Relaxed surfaces of Ti33N40 (P-1)

Miller indices refer to the conventional cell with roughly a = 6.6 Å, b = 6.6 Å, c = 16.9 Å, alpha = 85.5°, beta = 80.9°, gamma = 90.0°. A slab's termination, or an adsorbate's site, needn't be the most stable one. Unless it was free, the lattice is the bulk crystal's, which may come from another functional.

A (001) slab (40 N and 33 Ti atoms), relaxed in RPBE with the first 37 atoms held:
73
Lattice="6.7102 0 0 0.0009 6.715 0 0 0 29.431" pbc="T T F"
N 4.698 4.027 5.903
N 5.896 1.39 6.131
N 2.061 2.831 6.138
N 0.621 5.23 6.13
N 3.498 6.667 6.134
Ti 3.999 2.04 6.202
Ti 6.675 3.338 6.212
Ti 2.71 4.731 6.21
Ti 5.404 6.029 6.212
N 1.342 0.674 8.207
Ti 6.129 1.349 8.19
N 3.979 1.963 8.155
Ti 2.012 2.598 8.179
N 0.054 3.317 8.169
N 2.633 4.752 8.166
Ti 0.667 5.457 8.197
N 5.415 6.103 8.165
Ti 3.269 6.713 8.184
Ti 3.956 2.029 10.224
Ti 2.704 4.765 10.249
N 5.959 1.37 10.301
N 2.038 2.774 10.304
Ti 6.694 3.288 10.254
N 0.643 5.293 10.291
Ti 5.436 6.056 10.25
N 3.44 6.696 10.305
N 4.695 4.033 10.385
Ti 3.354 0.067 12.421
Ti 6.038 1.349 12.421
N 4.016 2.019 12.357
Ti 2.013 2.631 12.422
N 6.704 3.361 12.42
N 2.684 4.706 12.421
Ti 0.702 5.436 12.376
N 5.374 6.051 12.423
N 1.351 0.678 12.486
Ti 4.665 3.977 12.466
N 6.116 1.331 14.54
N 1.932 2.717 14.538
N 4.722 4.118 14.55
N 0.672 5.382 14.458
N 3.332 6.644 14.54
Ti 1.407 0.669 14.62
Ti 6.645 3.359 14.598
Ti 2.671 4.65 14.597
Ti 5.382 6.124 14.592
Ti 5.963 1.335 16.646
Ti 2.089 2.719 16.647
N 6.668 3.286 16.641
Ti 4.722 3.974 16.641
N 2.765 4.663 16.639
N 5.286 6.097 16.639
Ti 3.342 0.094 16.651
N 1.388 0.766 16.653
N 4.027 2.025 16.667
Ti 1.352 0.592 18.73
Ti 6.702 3.451 18.723
Ti 2.604 4.703 18.729
N 0.674 5.383 18.702
Ti 5.456 6.064 18.723
N 6.104 1.304 18.773
N 1.951 2.751 18.772
N 4.751 4.109 18.774
N 3.306 6.664 18.771
Ti 3.331 0.065 20.721
Ti 6.017 1.331 20.717
Ti 2.034 2.731 20.717
Ti 4.733 4.049 20.715
N 1.395 0.819 20.794
N 6.665 3.219 20.792
N 2.828 4.644 20.79
N 5.228 6.087 20.794
N 4.025 2.001 21.03

A (001) slab with H added as an adsorbate (1 H, 40 N and 33 Ti atoms), relaxed in RPBE with the first 37 atoms held:
74
Lattice="6.7102 0 0 0.0009 6.715 0 0 0 29.431" pbc="T T F"
N 4.698 4.027 5.903
N 5.896 1.39 6.131
N 2.061 2.831 6.138
N 0.621 5.23 6.13
N 3.498 6.667 6.134
Ti 3.999 2.04 6.202
Ti 6.675 3.338 6.212
Ti 2.71 4.731 6.21
Ti 5.404 6.029 6.212
N 1.342 0.674 8.207
Ti 6.129 1.349 8.19
N 3.979 1.963 8.155
Ti 2.012 2.598 8.179
N 0.054 3.317 8.169
N 2.633 4.752 8.166
Ti 0.667 5.457 8.197
N 5.415 6.103 8.165
Ti 3.269 6.713 8.184
Ti 3.956 2.029 10.224
Ti 2.704 4.765 10.249
N 5.959 1.37 10.301
N 2.038 2.774 10.304
Ti 6.694 3.288 10.254
N 0.643 5.293 10.291
Ti 5.436 6.056 10.25
N 3.44 6.696 10.305
N 4.695 4.033 10.385
Ti 3.354 0.067 12.421
Ti 6.038 1.349 12.421
N 4.016 2.019 12.357
Ti 2.013 2.631 12.422
N 6.704 3.361 12.42
N 2.684 4.706 12.421
Ti 0.702 5.436 12.376
N 5.374 6.051 12.423
N 1.351 0.678 12.486
Ti 4.665 3.977 12.466
N 6.114 1.332 14.537
N 1.933 2.712 14.535
N 4.717 4.116 14.548
N 0.671 5.379 14.453
N 3.333 6.644 14.537
Ti 1.412 0.674 14.625
Ti 6.64 3.359 14.604
Ti 2.674 4.644 14.604
Ti 5.378 6.128 14.599
Ti 3.334 0.086 16.647
Ti 5.964 1.327 16.644
Ti 2.086 2.72 16.643
N 6.672 3.288 16.641
Ti 4.723 3.968 16.638
N 2.759 4.669 16.64
N 5.29 6.09 16.639
N 1.38 0.759 16.653
N 4.025 2.023 16.673
Ti 1.351 0.592 18.689
Ti 6.698 3.454 18.684
Ti 2.599 4.698 18.684
N 0.67 5.381 18.684
Ti 5.457 6.062 18.684
N 6.095 1.297 18.794
N 1.953 2.75 18.795
N 4.75 4.098 18.794
N 3.299 6.664 18.795
Ti 6.12 1.267 20.717
Ti 1.927 2.78 20.717
Ti 4.781 4.124 20.716
Ti 3.268 6.64 20.718
N 1.358 0.83 20.831
N 6.689 3.216 20.829
N 2.834 4.691 20.83
N 5.218 6.071 20.829
N 4.024 2.022 21.323
H 4.022 2.021 22.358

A (001) slab with H added as an adsorbate (1 H, 40 N and 33 Ti atoms), relaxed in RPBE with the first 36 atoms held:
74
Lattice="6.7102 0 0 0.0009 6.715 0 0 0 29.431" pbc="T T F"
N 4.035 2.011 5.896
N 1.4 0.821 6.132
N 6.667 3.221 6.132
N 2.829 4.655 6.134
N 5.23 6.094 6.131
Ti 3.323 0.039 6.206
Ti 5.994 1.33 6.206
Ti 2.026 2.723 6.208
Ti 4.73 4.033 6.209
Ti 1.349 0.593 8.192
N 6.098 1.304 8.154
N 1.949 2.745 8.153
Ti 6.699 3.448 8.201
N 4.747 4.104 8.152
Ti 2.6 4.7 8.195
N 0.672 5.381 8.221
Ti 5.459 6.061 8.198
N 3.304 6.659 8.154
Ti 3.338 0.083 10.259
N 1.394 0.758 10.279
Ti 5.962 1.332 10.265
N 4.025 2.022 10.262
Ti 2.093 2.715 10.262
N 6.655 3.288 10.292
Ti 4.721 3.976 10.272
N 2.759 4.654 10.294
N 5.289 6.101 10.293
Ti 1.41 0.669 12.312
Ti 6.641 3.357 12.338
Ti 2.664 4.648 12.337
Ti 5.383 6.125 12.342
N 6.118 1.328 12.389
N 1.927 2.717 12.393
N 4.724 4.12 12.379
N 3.329 6.639 12.392
N 0.672 5.38 12.473
N 1.349 0.677 14.449
Ti 3.35 0.063 14.53
Ti 6.036 1.347 14.528
Ti 2.009 2.634 14.53
N 6.697 3.362 14.511
Ti 4.659 3.969 14.469
N 2.684 4.701 14.508
N 5.37 6.05 14.508
N 4.018 2.021 14.57
Ti 0.701 5.431 14.572
N 4.695 4.037 16.54
N 5.959 1.365 16.623
N 2.029 2.77 16.622
N 0.651 5.295 16.636
N 3.436 6.704 16.621
Ti 3.947 2.026 16.694
Ti 6.69 3.282 16.663
Ti 2.698 4.774 16.669
Ti 5.439 6.047 16.665
N 1.339 0.674 18.697
Ti 6.123 1.351 18.696
Ti 2.01 2.6 18.701
Ti 0.664 5.46 18.692
Ti 3.266 6.714 18.698
N 3.975 1.969 18.79
N 0.047 3.314 18.776
N 2.632 4.754 18.777
N 5.414 6.099 18.778
Ti 3.937 1.937 20.717
Ti 0.075 3.278 20.709
Ti 2.6 4.79 20.71
Ti 5.452 6.128 20.71
N 5.888 1.365 20.825
N 2.027 2.838 20.824
N 0.647 5.225 20.826
N 3.502 6.697 20.827
N 4.693 4.03 21.316
H 4.695 4.036 22.351

A (001) slab with H added as an adsorbate (1 H, 40 N and 33 Ti atoms), relaxed in RPBE with the first 36 atoms held:
74
Lattice="6.7102 0 0 0.0009 6.715 0 0 0 29.431" pbc="T T F"
N 4.035 2.011 5.896
N 1.4 0.821 6.132
N 6.667 3.221 6.132
N 2.829 4.655 6.134
N 5.23 6.094 6.131
Ti 3.323 0.039 6.206
Ti 5.994 1.33 6.206
Ti 2.026 2.723 6.208
Ti 4.73 4.033 6.209
Ti 1.349 0.593 8.192
N 6.098 1.304 8.154
N 1.949 2.745 8.153
Ti 6.699 3.448 8.201
N 4.747 4.104 8.152
Ti 2.6 4.7 8.195
N 0.672 5.381 8.221
Ti 5.459 6.061 8.198
N 3.304 6.659 8.154
Ti 3.338 0.083 10.259
N 1.394 0.758 10.279
Ti 5.962 1.332 10.265
N 4.025 2.022 10.262
Ti 2.093 2.715 10.262
N 6.655 3.288 10.292
Ti 4.721 3.976 10.272
N 2.759 4.654 10.294
N 5.289 6.101 10.293
Ti 1.41 0.669 12.312
Ti 6.641 3.357 12.338
Ti 2.664 4.648 12.337
Ti 5.383 6.125 12.342
N 6.118 1.328 12.389
N 1.927 2.717 12.393
N 4.724 4.12 12.379
N 3.329 6.639 12.392
N 0.672 5.38 12.473
N 1.349 0.677 14.447
Ti 3.35 0.064 14.523
Ti 6.035 1.348 14.528
Ti 2.012 2.633 14.531
N 6.699 3.364 14.509
Ti 4.661 3.972 14.464
N 2.684 4.702 14.508
N 5.369 6.049 14.505
N 4.019 2.02 14.573
Ti 0.702 5.431 14.567
N 4.692 4.035 16.542
N 5.965 1.364 16.626
N 2.033 2.769 16.624
N 0.648 5.296 16.635
N 3.433 6.704 16.624
Ti 3.949 2.031 16.701
Ti 6.697 3.283 16.664
Ti 2.701 4.773 16.669
Ti 5.43 6.043 16.659
N 1.328 0.675 18.721
Ti 6.129 1.341 18.68
Ti 2.014 2.597 18.712
Ti 0.656 5.467 18.691
Ti 3.269 6.714 18.72
N 4.001 1.965 18.804
N 0.052 3.318 18.763
N 2.62 4.751 18.758
N 5.393 6.09 18.751
Ti 3.957 2.078 20.738
Ti 0.021 3.378 20.694
Ti 2.657 4.763 20.698
Ti 5.327 5.924 20.686
N 2.076 2.808 20.831
N 0.617 5.226 20.826
N 3.483 6.638 20.805
N 5.949 1.331 20.927
N 4.696 4.01 21.004
H 0.124 1.07 21.388

A (001) slab with Cl added as an adsorbate (1 Cl, 40 N and 33 Ti atoms), relaxed in RPBE with the first 36 atoms held:
74
Lattice="6.7102 0 0 0.0009 6.715 0 0 0 29.431" pbc="T T F"
N 4.035 2.011 5.896
N 1.4 0.821 6.132
N 6.667 3.221 6.132
N 2.829 4.655 6.134
N 5.23 6.094 6.131
Ti 3.323 0.039 6.206
Ti 5.994 1.33 6.206
Ti 2.026 2.723 6.208
Ti 4.73 4.033 6.209
Ti 1.349 0.593 8.192
N 6.098 1.304 8.154
N 1.949 2.745 8.153
Ti 6.699 3.448 8.201
N 4.747 4.104 8.152
Ti 2.6 4.7 8.195
N 0.672 5.381 8.221
Ti 5.459 6.061 8.198
N 3.304 6.659 8.154
Ti 3.338 0.083 10.259
N 1.394 0.758 10.279
Ti 5.962 1.332 10.265
N 4.025 2.022 10.262
Ti 2.093 2.715 10.262
N 6.655 3.288 10.292
Ti 4.721 3.976 10.272
N 2.759 4.654 10.294
N 5.289 6.101 10.293
Ti 1.41 0.669 12.312
Ti 6.641 3.357 12.338
Ti 2.664 4.648 12.337
Ti 5.383 6.125 12.342
N 6.118 1.328 12.389
N 1.927 2.717 12.393
N 4.724 4.12 12.379
N 3.329 6.639 12.392
N 0.672 5.38 12.473
Ti 3.351 0.07 14.495
N 1.349 0.677 14.451
Ti 6.033 1.341 14.526
Ti 2.006 2.631 14.515
N 6.699 3.361 14.507
Ti 4.673 3.98 14.457
N 2.682 4.711 14.512
N 5.376 6.046 14.509
N 4.018 2.015 14.575
Ti 0.707 5.439 14.558
N 4.682 4.025 16.549
N 5.96 1.363 16.633
N 2.037 2.779 16.623
N 0.624 5.283 16.63
N 3.455 6.694 16.625
Ti 3.952 2.037 16.699
Ti 6.696 3.294 16.653
Ti 2.725 4.76 16.67
Ti 5.432 6.064 16.679
N 1.346 0.676 18.74
Ti 6.141 1.352 18.719
N 2.597 4.79 18.696
N 3.968 1.961 18.768
Ti 2.031 2.627 18.752
N 0.065 3.314 18.771
Ti 0.681 5.419 18.781
N 5.423 6.123 18.763
Ti 3.235 6.662 18.807
Ti 3.988 2.066 20.723
Ti 0.006 3.334 20.727
Ti 5.444 6.113 20.73
N 5.891 1.386 20.795
N 2.073 2.87 20.765
N 0.513 5.23 20.759
N 3.507 6.675 20.779
N 4.656 4.005 21.064
Ti 2.837 4.734 21.148
Cl 2.506 4.913 23.4

A (001) slab with Cl added as an adsorbate (1 Cl, 40 N and 33 Ti atoms), relaxed in RPBE with the first 37 atoms held:
74
Lattice="6.7102 0 0 0.0009 6.715 0 0 0 29.431" pbc="T T F"
N 4.698 4.027 5.903
N 5.896 1.39 6.131
N 2.061 2.831 6.138
N 0.621 5.23 6.13
N 3.498 6.667 6.134
Ti 3.999 2.04 6.202
Ti 6.675 3.338 6.212
Ti 2.71 4.731 6.21
Ti 5.404 6.029 6.212
N 1.342 0.674 8.207
Ti 6.129 1.349 8.19
N 3.979 1.963 8.155
Ti 2.012 2.598 8.179
N 0.054 3.317 8.169
N 2.633 4.752 8.166
Ti 0.667 5.457 8.197
N 5.415 6.103 8.165
Ti 3.269 6.713 8.184
Ti 3.956 2.029 10.224
Ti 2.704 4.765 10.249
N 5.959 1.37 10.301
N 2.038 2.774 10.304
Ti 6.694 3.288 10.254
N 0.643 5.293 10.291
Ti 5.436 6.056 10.25
N 3.44 6.696 10.305
N 4.695 4.033 10.385
Ti 3.354 0.067 12.421
Ti 6.038 1.349 12.421
N 4.016 2.019 12.357
Ti 2.013 2.631 12.422
N 6.704 3.361 12.42
N 2.684 4.706 12.421
Ti 0.702 5.436 12.376
N 5.374 6.051 12.423
N 1.351 0.678 12.486
Ti 4.665 3.977 12.466
N 6.116 1.328 14.544
N 1.927 2.715 14.543
N 0.675 5.376 14.462
N 3.333 6.647 14.542
Ti 1.409 0.68 14.626
Ti 6.651 3.368 14.598
N 4.733 4.125 14.556
Ti 2.653 4.654 14.599
Ti 5.374 6.128 14.595
Ti 3.343 0.084 16.645
N 6.658 3.274 16.635
N 2.772 4.656 16.633
N 5.284 6.128 16.63
N 1.377 0.759 16.661
Ti 5.99 1.324 16.671
N 4.02 2.029 16.673
Ti 2.087 2.72 16.659
Ti 4.709 3.934 16.651
Ti 1.349 0.569 18.717
N 4.778 4.139 18.722
Ti 2.641 4.67 18.75
N 0.667 5.374 18.729
N 6.123 1.293 18.775
N 1.943 2.758 18.775
Ti 6.646 3.493 18.795
Ti 5.406 6.044 18.78
N 3.3 6.646 18.789
Ti 3.326 0.007 20.741
Ti 6.093 1.272 20.733
Ti 2.027 2.736 20.721
N 1.381 0.827 20.799
N 6.667 3.213 20.786
N 2.854 4.64 20.764
N 5.222 6.216 20.761
N 4 2.051 21.071
Ti 4.717 3.865 21.142
Cl 4.9 4.228 23.391

A (001) slab (40 N and 33 Ti atoms), relaxed in RPBE with the first 36 atoms held:
73
Lattice="6.7102 0 0 0.0009 6.715 0 0 0 29.431" pbc="T T F"
N 4.035 2.011 5.896
N 1.4 0.821 6.132
N 6.667 3.221 6.132
N 2.829 4.655 6.134
N 5.23 6.094 6.131
Ti 3.323 0.039 6.206
Ti 5.994 1.33 6.206
Ti 2.026 2.723 6.208
Ti 4.73 4.033 6.209
Ti 1.349 0.593 8.192
N 6.098 1.304 8.154
N 1.949 2.745 8.153
Ti 6.699 3.448 8.201
N 4.747 4.104 8.152
Ti 2.6 4.7 8.195
N 0.672 5.381 8.221
Ti 5.459 6.061 8.198
N 3.304 6.659 8.154
Ti 3.338 0.083 10.259
N 1.394 0.758 10.279
Ti 5.962 1.332 10.265
N 4.025 2.022 10.262
Ti 2.093 2.715 10.262
N 6.655 3.288 10.292
Ti 4.721 3.976 10.272
N 2.759 4.654 10.294
N 5.289 6.101 10.293
Ti 1.41 0.669 12.312
Ti 6.641 3.357 12.338
Ti 2.664 4.648 12.337
Ti 5.383 6.125 12.342
N 6.118 1.328 12.389
N 1.927 2.717 12.393
N 4.724 4.12 12.379
N 3.329 6.639 12.392
N 0.672 5.38 12.473
N 1.348 0.677 14.45
Ti 3.351 0.066 14.517
Ti 6.038 1.343 14.515
Ti 2.007 2.633 14.516
N 6.7 3.361 14.511
Ti 4.662 3.972 14.462
N 2.684 4.704 14.508
N 5.372 6.049 14.507
N 4.016 2.02 14.571
Ti 0.706 5.436 14.566
N 4.695 4.031 16.548
N 5.954 1.366 16.628
N 2.032 2.773 16.626
N 0.647 5.288 16.639
N 3.441 6.699 16.624
Ti 3.958 2.028 16.691
Ti 6.684 3.287 16.659
Ti 2.702 4.761 16.665
Ti 5.431 6.045 16.661
N 1.339 0.671 18.713
Ti 6.125 1.345 18.733
Ti 2.009 2.597 18.741
Ti 0.665 5.457 18.724
Ti 3.268 6.71 18.735
N 3.976 1.961 18.769
N 0.052 3.312 18.755
N 2.629 4.75 18.758
N 5.412 6.098 18.758
Ti 3.997 2.033 20.719
Ti 6.675 3.332 20.71
Ti 2.699 4.731 20.71
Ti 5.395 6.01 20.71
N 5.894 1.394 20.788
N 2.057 2.83 20.784
N 0.621 5.229 20.794
N 3.496 6.668 20.789
N 4.699 4.03 21.021
